Relaxed structures: P-4m2 AlInP2(100) [zincblende (110)] on I-4 BAsO4(100)

4 cells of AlInP2(100) on 3 of BAsO4(100), with [010] along [011]; the film is strained by +4.0% and −4.1% in the plane and +0.5% along its normal. The learned potential PET-MAD placed the film on the substrate, for up to three pairs of terminations. DFT then relaxed up to 6 Å on each side of the interface, with the rest of the substrate held and the rest of the film rigid, and the same atoms of each slab alone.

The interface (20 Al, 27 As, 27 B, 20 In, 108 O and 40 P atoms), relaxed in r2SCAN+rVV10:
242
Lattice="4.4472 6.8046 0 -8.8945 6.8046 0 0 0 53.76" pbc="T T F"
O -1.49 4.058 6.674
O -5.938 10.863 6.674
O -1.49 10.863 6.674
O -3.524 5.933 7.365
O 0.923 5.933 7.365
O -3.524 12.737 7.365
As -2.167 4.945 7.813
As 2.28 4.945 7.813
As -2.167 11.75 7.813
B -4.31 6.535 8.309
B 0.138 6.535 8.309
B -4.31 13.34 8.309
O -5.6 6.198 8.558
O -1.153 6.198 8.558
O 3.295 6.198 8.558
O -8.195 7.59 9.018
O -3.748 7.59 9.018
O 0.7 7.59 9.018
O -2.9 4.258 9.213
O 1.547 4.258 9.213
O -2.9 11.063 9.213
O -1.248 2.603 9.494
O -5.695 9.407 9.494
O -1.248 9.407 9.494
As -0.03 1.728 10.245
B -2.234 3.441 10.197
B 2.213 3.441 10.197
As -4.477 8.532 10.245
As -0.03 8.532 10.245
B -2.234 10.245 10.197
O -3.239 2.638 10.928
O 1.208 2.638 10.928
O -3.239 9.442 10.928
O -1.5 4.206 11.221
O -5.947 11.011 11.221
O -1.5 11.011 11.221
O -0.732 0.8 11.463
O -5.18 7.605 11.463
O -0.732 7.605 11.463
O -3.455 6.006 11.729
O 0.993 6.006 11.729
O -3.455 12.811 11.729
B 0 0 12.455
As -6.671 5.103 12.455
As -2.224 5.103 12.455
As 2.224 5.103 12.455
B -4.447 6.805 12.455
B 0 6.805 12.455
O -5.439 6.006 13.189
O -0.992 6.006 13.189
O 3.455 6.006 13.189
O -8.161 7.603 13.447
O -3.714 7.603 13.447
O 0.734 7.603 13.447
O -2.957 4.2 13.687
O 1.49 4.201 13.687
O -2.957 11.005 13.687
O -1.232 2.604 13.945
O -5.679 9.409 13.945
O -1.232 9.409 13.945
As 0 1.701 14.679
B -2.224 3.402 14.679
B 2.224 3.402 14.679
As -4.447 8.506 14.679
As 0 8.506 14.679
B -2.224 10.207 14.679
O -3.216 2.604 15.412
O 1.232 2.604 15.412
O -3.216 9.409 15.412
O -1.49 4.2 15.671
O -5.937 11.005 15.671
O -1.49 11.005 15.671
O -0.734 0.798 15.911
O -5.181 7.603 15.911
O -0.734 7.603 15.911
O -3.455 6.006 16.169
O 0.992 6.006 16.169
O -3.455 12.811 16.169
B 0 0 16.902
As -6.671 5.103 16.902
As -2.224 5.103 16.902
As 2.224 5.103 16.902
B -4.447 6.805 16.902
B 0 6.805 16.902
O -5.439 6.006 17.636
O -0.992 6.006 17.636
O 3.455 6.006 17.636
O -8.161 7.603 17.895
O -3.714 7.603 17.895
O 0.734 7.603 17.895
O -2.957 4.2 18.134
O 1.49 4.201 18.134
O -2.957 11.005 18.134
O -1.232 2.604 18.392
O -5.679 9.409 18.392
O -1.232 9.409 18.392
As 0 1.701 19.126
B -2.224 3.402 19.126
B 2.224 3.402 19.126
As -4.447 8.506 19.126
As 0 8.506 19.126
B -2.224 10.207 19.126
O -3.216 2.604 19.86
O 1.232 2.604 19.86
O -3.216 9.409 19.86
O -1.49 4.2 20.118
O -5.937 11.005 20.118
O -1.49 11.005 20.118
O -0.734 0.798 20.358
O -5.181 7.603 20.358
O -0.734 7.603 20.358
O -3.455 6.006 20.616
O 0.992 6.006 20.616
O -3.455 12.811 20.616
As -6.644 5.132 21.336
B -4.431 6.833 21.34
B -0.024 6.78 21.347
B -4.447 13.598 21.341
As -2.247 5.072 21.355
As 2.214 5.102 21.351
O -5.419 6.032 22.078
O -1.018 5.981 22.066
O 3.454 5.999 22.07
O -3.718 7.726 22.256
O 0.696 7.549 22.369
O -8.141 7.559 22.352
O -2.957 4.092 22.521
O 1.466 4.29 22.638
O -2.908 11.043 22.572
O -5.65 9.605 22.844
O -1.27 2.439 22.865
O -1.258 9.354 22.863
As -4.421 8.633 23.486
As 0.032 1.663 23.57
B -2.228 3.341 23.587
B 2.192 3.471 23.62
As -0.029 8.458 23.587
B -2.195 10.238 23.578
O -3.257 2.546 24.307
O 1.227 2.588 24.293
O -3.235 9.51 24.301
O -1.546 4.115 24.531
O -1.422 11.024 24.523
O -5.224 7.723 24.664
O -6.06 11.025 24.716
O -0.561 0.676 24.848
O -3.185 6.454 24.761
O -0.744 7.565 24.851
B -4.38 6.704 25.179
O 1.124 6.223 25.293
O -7.66 6.006 25.358
B -0.232 6.479 25.552
B -4.478 13.255 25.599
As -6.343 5.016 25.935
As -2.428 4.72 25.953
As 2.144 5.048 26.027
O -5.038 6.035 26.23
O -0.981 5.728 26.369
O 3.558 5.899 26.536
O -1.833 3.255 27.041
O -1.949 10.768 27.198
O 1.462 4.199 27.264
P -1.424 3.336 28.597
P -6.653 6.869 28.646
P 0.463 7.087 28.558
P -4.483 10.207 28.657
Al 0.557 4.714 28.804
Al -2.387 11.26 28.932
Al -4.673 7.958 29.214
Al 2.434 7.922 29.332
In -3.022 4.399 30.52
In -0.806 7.87 30.64
P -3.172 6.964 30.736
P -0.985 10.424 30.683
P 1.189 3.649 30.844
In -7.507 7.89 30.786
In -5.297 11.129 30.838
P 3.559 6.9 31.034
P -1.971 3.45 32.711
Al 0.188 4.432 32.828
P -6.318 6.845 32.791
P 0.262 6.859 32.754
Al -4.151 7.772 32.794
P -4.067 10.2 32.828
Al -1.92 11.21 32.764
Al 2.414 7.83 32.873
P 1.251 3.604 34.809
In -3.056 4.438 34.811
P -3.197 7.006 34.809
P 3.474 7.006 34.809
In -7.503 7.84 34.811
In -0.832 7.84 34.811
P -0.973 10.408 34.809
In -5.279 11.242 34.811
P -1.895 3.421 36.821
Al 0.249 4.396 36.819
P -6.343 6.823 36.821
P 0.328 6.823 36.821
Al -4.198 7.799 36.819
Al 2.473 7.799 36.819
P -4.119 10.225 36.821
Al -1.975 11.201 36.819
P 1.251 3.604 38.83
In -3.056 4.438 38.832
P -3.197 7.006 38.83
P 3.474 7.006 38.83
In -7.503 7.84 38.832
In -0.832 7.84 38.832
P -0.973 10.408 38.83
In -5.279 11.242 38.832
P -1.895 3.421 40.842
Al 0.249 4.396 40.84
P -6.343 6.823 40.842
P 0.328 6.823 40.842
Al -4.198 7.799 40.84
Al 2.473 7.799 40.84
P -4.119 10.225 40.842
Al -1.975 11.201 40.84
In -3.063 4.456 42.82
In -7.511 7.858 42.82
In -0.84 7.858 42.82
In -5.287 11.26 42.82
P 1.232 3.622 42.862
P -3.215 7.024 42.862
P 3.456 7.025 42.862
P -0.991 10.427 42.862
P -1.921 3.428 44.868
Al 0.223 4.397 44.91
P -6.368 6.83 44.868
P 0.302 6.83 44.868
Al -4.224 7.799 44.91
Al 2.447 7.799 44.91
P -4.145 10.232 44.868
Al -2 11.201 44.91
In -3.377 4.713 46.445
In -7.824 8.115 46.445
In -1.153 8.115 46.445
In -5.6 11.517 46.445
P 1.093 3.732 47.012
P -3.354 7.134 47.012
P 3.317 7.134 47.012
P -1.13 10.537 47.012

The strained slab of P-4m2 AlInP2(100) [zincblende (110)] alone (20 Al, 20 In and 40 P atoms), relaxed in r2SCAN+rVV10:
80
Lattice="4.4472 6.8046 0 -8.8945 6.8046 0 0 0 32" pbc="T T F"
P -2.009 3.497 6.765
P -6.457 6.9 6.764
P 0.214 6.9 6.762
P -4.231 10.302 6.766
Al -0.068 4.631 7.43
Al -4.516 8.033 7.429
Al 2.155 8.035 7.429
Al -2.291 11.437 7.43
In -3.067 4.436 8.905
In -7.514 7.837 8.905
In -0.843 7.837 8.904
In -5.292 11.24 8.905
P 1.247 3.6 9.068
P -3.199 7.003 9.069
P 3.471 7.003 9.068
P -0.975 10.404 9.069
P -1.936 3.456 10.999
P -6.382 6.857 11
P 0.289 6.859 10.999
P -4.159 10.261 10.999
Al 0.218 4.427 11.053
Al -4.23 7.829 11.053
Al 2.442 7.829 11.053
Al -2.005 11.23 11.052
P 1.231 3.616 13.035
In -3.075 4.45 13.037
P -3.216 7.019 13.035
P 3.454 7.019 13.035
In -7.523 7.852 13.037
In -0.852 7.852 13.037
P -0.993 10.421 13.035
In -5.299 11.255 13.037
P -1.915 3.433 15.047
Al 0.229 4.409 15.045
P -6.363 6.835 15.047
P 0.308 6.835 15.047
Al -4.218 7.811 15.045
Al 2.453 7.811 15.045
P -4.139 10.238 15.047
Al -1.994 11.213 15.045
P 1.231 3.616 17.056
In -3.075 4.45 17.058
P -3.216 7.019 17.056
P 3.454 7.019 17.056
In -7.523 7.852 17.058
In -0.852 7.852 17.058
P -0.993 10.421 17.056
In -5.299 11.255 17.058
P -1.915 3.433 19.069
Al 0.229 4.409 19.067
P -6.363 6.835 19.069
P 0.308 6.835 19.069
Al -4.218 7.811 19.067
Al 2.453 7.811 19.067
P -4.139 10.238 19.069
Al -1.994 11.213 19.067
In -3.083 4.468 21.046
In -7.53 7.87 21.046
In -0.86 7.871 21.046
In -5.307 11.273 21.046
P 1.212 3.635 21.088
P -3.235 7.037 21.088
P 3.436 7.037 21.088
P -1.011 10.439 21.088
P -1.941 3.44 23.094
Al 0.203 4.409 23.136
P -6.388 6.842 23.094
P 0.283 6.842 23.094
Al -4.244 7.811 23.136
Al 2.427 7.811 23.136
P -4.165 10.245 23.094
Al -2.02 11.214 23.136
In -3.397 4.725 24.671
In -7.844 8.127 24.671
In -1.173 8.127 24.671
In -5.62 11.53 24.671
P 1.073 3.745 25.238
P -3.374 7.147 25.238
P 3.297 7.147 25.238
P -1.15 10.549 25.238

The interface (20 Al, 27 As, 27 B, 20 In, 108 O and 40 P atoms), relaxed in r2SCAN+rVV10:
242
Lattice="4.4472 6.8046 0 -8.8945 6.8046 0 0 0 56" pbc="T T F"
O -1.49 4.058 7.614
O -5.938 10.863 7.614
O -1.49 10.863 7.614
O -3.524 5.933 8.306
O 0.923 5.933 8.306
O -3.524 12.737 8.306
As -2.167 4.945 8.753
As 2.28 4.945 8.753
As -2.167 11.75 8.753
B -4.31 6.535 9.249
B 0.138 6.535 9.249
B -4.31 13.34 9.249
O -5.6 6.198 9.498
O -1.153 6.198 9.498
O 3.295 6.198 9.498
O -8.195 7.59 9.958
O -3.748 7.59 9.958
O 0.7 7.59 9.958
O -2.9 4.258 10.153
O 1.547 4.258 10.153
O -2.9 11.063 10.153
O -1.248 2.603 10.435
O -5.695 9.407 10.435
O -1.248 9.407 10.435
B -2.234 3.441 11.137
B 2.213 3.441 11.137
B -2.234 10.245 11.137
As -0.03 1.728 11.186
As -4.477 8.532 11.186
As -0.03 8.532 11.186
O -3.239 2.638 11.869
O 1.208 2.638 11.869
O -3.239 9.442 11.869
O -1.5 4.206 12.162
O -5.947 11.011 12.162
O -1.5 11.011 12.162
O -0.732 0.8 12.403
O -5.18 7.605 12.403
O -0.732 7.605 12.403
O -3.455 6.006 12.669
O 0.993 6.006 12.669
O -3.455 12.811 12.669
B 0 0 13.396
As -6.671 5.103 13.396
As -2.224 5.103 13.396
As 2.224 5.103 13.396
B -4.447 6.805 13.396
B 0 6.805 13.396
O -5.439 6.006 14.129
O -0.992 6.006 14.129
O 3.455 6.006 14.129
O -8.161 7.603 14.388
O -3.714 7.603 14.388
O 0.734 7.603 14.388
O -2.957 4.2 14.627
O 1.49 4.201 14.627
O -2.957 11.005 14.627
O -1.232 2.604 14.886
O -5.679 9.409 14.886
O -1.232 9.409 14.886
As 0 1.701 15.619
B -2.224 3.402 15.619
B 2.224 3.402 15.619
As -4.447 8.506 15.619
As 0 8.506 15.619
B -2.224 10.207 15.619
O -3.216 2.604 16.353
O 1.232 2.604 16.353
O -3.216 9.409 16.353
O -1.49 4.2 16.611
O -5.937 11.005 16.611
O -1.49 11.005 16.611
O -0.734 0.798 16.851
O -5.181 7.603 16.851
O -0.734 7.603 16.851
O -3.455 6.006 17.109
O 0.992 6.006 17.109
O -3.455 12.811 17.109
B 0 0 17.843
As -6.671 5.103 17.843
As -2.224 5.103 17.843
As 2.224 5.103 17.843
B -4.447 6.805 17.843
B 0 6.805 17.843
O -5.439 6.006 18.576
O -0.992 6.006 18.576
O 3.455 6.006 18.576
O -8.161 7.603 18.835
O -3.714 7.603 18.835
O 0.734 7.603 18.835
O -2.957 4.2 19.074
O 1.49 4.201 19.074
O -2.957 11.005 19.074
O -1.232 2.604 19.333
O -5.679 9.409 19.333
O -1.232 9.409 19.333
As 0 1.701 20.066
B -2.224 3.402 20.066
B 2.224 3.402 20.066
As -4.447 8.506 20.066
As 0 8.506 20.066
B -2.224 10.207 20.066
O -3.216 2.604 20.8
O 1.232 2.604 20.8
O -3.216 9.409 20.8
O -1.49 4.2 21.058
O -5.937 11.005 21.058
O -1.49 11.005 21.058
O -0.734 0.798 21.298
O -5.181 7.603 21.298
O -0.734 7.603 21.298
O -3.455 6.006 21.556
O 0.992 6.006 21.556
O -3.455 12.811 21.556
B 0.008 0.011 22.282
As -2.234 5.1 22.282
As 2.235 5.118 22.283
B -4.462 6.794 22.286
B -0.005 6.792 22.282
As -2.236 11.889 22.297
O -5.452 5.995 23.008
O -1.003 5.997 23.01
O 3.465 6.018 23.014
O -8.16 7.66 23.242
O -3.745 7.594 23.288
O 0.741 7.563 23.29
O -2.989 4.217 23.508
O 1.507 4.256 23.535
O -2.937 10.956 23.507
O -1.198 2.722 23.774
O -1.246 9.318 23.819
O -5.678 9.459 23.798
As 0.024 1.781 24.455
B -2.242 3.45 24.517
B 2.233 3.465 24.547
As -4.462 8.524 24.496
As 0.034 8.487 24.505
B -2.202 10.194 24.569
O -3.194 2.579 25.224
O 1.221 2.662 25.245
O -3.239 9.377 25.259
O -1.613 4.282 25.529
O -1.53 10.96 25.536
O -5.952 11.065 25.53
O -0.759 0.875 25.661
O -5.247 7.631 25.718
O -0.614 7.525 25.765
O -7.705 6.321 25.91
O -3.396 6.257 26.124
B -4.482 13.441 26.27
O 1.158 6.059 26.375
B -4.727 6.538 26.411
B -0.128 6.474 26.524
As -2.413 5.023 26.847
As -2.423 11.629 26.946
As 2.393 4.974 26.983
O -5.475 5.874 27.297
O 3.696 6.024 27.306
O -1.039 5.927 27.401
O -3.187 4.12 27.942
O 2.174 3.979 28.251
O -1.819 10.627 28.897
P -4.928 7.818 29.748
P 1.676 7.754 29.764
P -2.865 11.178 29.94
P -0.518 4.298 29.955
In -5.269 10.274 30.014
In -2.843 3.438 30.118
In -7.153 6.901 30.272
In -0.498 6.742 30.371
P 0.284 1.252 31.948
P -4.197 4.676 31.873
P 2.534 4.676 31.941
Al -4.133 7.128 31.884
Al 2.555 7.113 31.867
P -1.958 8.053 31.936
Al 0.362 3.689 31.993
Al -1.873 10.467 32.017
In -3.037 3.66 33.929
P 1.59 7.889 33.941
P -0.656 4.482 33.996
In -7.465 7.037 33.984
In -0.781 7.047 33.982
P -5.094 7.872 33.955
In -5.247 10.432 33.969
P -2.886 11.284 33.993
P 0.274 1.261 35.978
Al 0.353 3.688 35.976
P -4.173 4.663 35.978
P 2.498 4.663 35.978
Al -4.094 7.09 35.976
Al 2.577 7.09 35.976
P -1.95 8.066 35.978
Al -1.871 10.492 35.976
In -3.013 3.646 37.989
P -0.648 4.48 37.987
In -7.46 7.049 37.989
In -0.789 7.049 37.989
P -5.096 7.883 37.987
P 1.575 7.883 37.987
In -5.237 10.451 37.989
P -2.872 11.285 37.987
P 0.274 1.261 40
Al 0.353 3.688 39.998
P -4.173 4.663 40
P 2.498 4.663 40
Al -4.094 7.09 39.998
Al 2.577 7.09 39.998
P -1.95 8.066 40
Al -1.871 10.492 39.998
In -3.013 3.646 42.011
P -0.648 4.48 42.008
In -7.46 7.049 42.011
In -0.789 7.049 42.011
P -5.096 7.883 42.008
P 1.575 7.883 42.008
In -5.237 10.451 42.011
P -2.872 11.285 42.008
P 0.294 1.24 44.048
Al 0.362 3.673 43.992
P -4.153 4.642 44.048
P 2.518 4.642 44.048
Al -4.086 7.075 43.992
Al 2.585 7.076 43.992
P -1.929 8.045 44.048
Al -1.862 10.478 43.992
P -0.666 4.5 45.978
P -5.113 7.903 45.978
P 1.558 7.903 45.978
P -2.889 11.305 45.978
In -3.021 3.663 46.142
In -7.468 7.066 46.142
In -0.797 7.066 46.142
In -5.245 10.468 46.142
Al 0.647 3.465 47.619
Al -3.8 6.867 47.619
Al 2.871 6.867 47.619
Al -1.577 10.269 47.619
P 0.363 1.198 48.285
P -4.084 4.601 48.285
P 2.586 4.601 48.285
P -1.861 8.003 48.285

The strained slab of P-4m2 AlInP2(100) [zincblende (110)] alone (20 Al, 20 In and 40 P atoms), relaxed in r2SCAN+rVV10:
80
Lattice="4.4472 6.8046 0 -8.8945 6.8046 0 0 0 32" pbc="T T F"
P -0.538 4.414 6.752
P -4.986 7.816 6.751
P 1.685 7.816 6.752
P -2.762 11.219 6.751
In -2.745 3.438 7.309
In -7.192 6.841 7.309
In -0.522 6.841 7.309
In -4.969 10.243 7.309
P 0.252 1.313 8.902
Al 0.319 3.749 8.852
P -4.195 4.715 8.902
P 2.476 4.715 8.902
Al -4.129 7.151 8.852
Al 2.542 7.151 8.852
P -1.972 8.117 8.902
Al -1.905 10.553 8.852
In -3.043 3.685 10.94
P -0.669 4.521 10.91
In -7.49 7.087 10.94
In -0.819 7.087 10.94
P -5.116 7.923 10.91
P 1.554 7.923 10.91
In -5.266 10.489 10.94
P -2.893 11.325 10.91
P 0.241 1.319 12.931
Al 0.32 3.746 12.929
P -4.207 4.721 12.931
P 2.464 4.721 12.931
Al -4.128 7.148 12.929
Al 2.543 7.148 12.929
P -1.983 8.123 12.931
Al -1.904 10.55 12.929
In -3.046 3.704 14.942
P -0.682 4.538 14.94
In -7.494 7.106 14.942
In -0.823 7.106 14.942
P -5.129 7.94 14.94
P 1.542 7.94 14.94
In -5.27 10.509 14.942
P -2.905 11.343 14.94
P 0.241 1.319 16.952
Al 0.32 3.746 16.95
P -4.207 4.721 16.952
P 2.464 4.721 16.952
Al -4.128 7.148 16.95
Al 2.543 7.148 16.95
P -1.983 8.123 16.952
Al -1.904 10.55 16.95
In -3.046 3.704 18.963
P -0.682 4.538 18.961
In -7.494 7.106 18.963
In -0.823 7.106 18.963
P -5.129 7.94 18.961
P 1.542 7.94 18.961
In -5.27 10.509 18.963
P -2.905 11.343 18.961
Al 0.328 3.731 20.945
Al -4.119 7.133 20.945
Al 2.552 7.133 20.945
Al -1.895 10.536 20.945
P 0.261 1.298 21.001
P -4.187 4.7 21.001
P 2.484 4.7 21.001
P -1.963 8.102 21.001
P -0.699 4.558 22.931
P -5.146 7.96 22.931
P 1.524 7.96 22.931
P -2.923 11.363 22.931
In -3.054 3.721 23.095
In -7.502 7.123 23.095
In -0.831 7.124 23.095
In -5.278 10.526 23.095
Al 0.613 3.522 24.572
Al -3.834 6.925 24.572
Al 2.837 6.925 24.572
Al -1.61 10.327 24.572
P 0.329 1.256 25.238
P -4.118 4.658 25.238
P 2.553 4.658 25.238
P -1.894 8.061 25.238
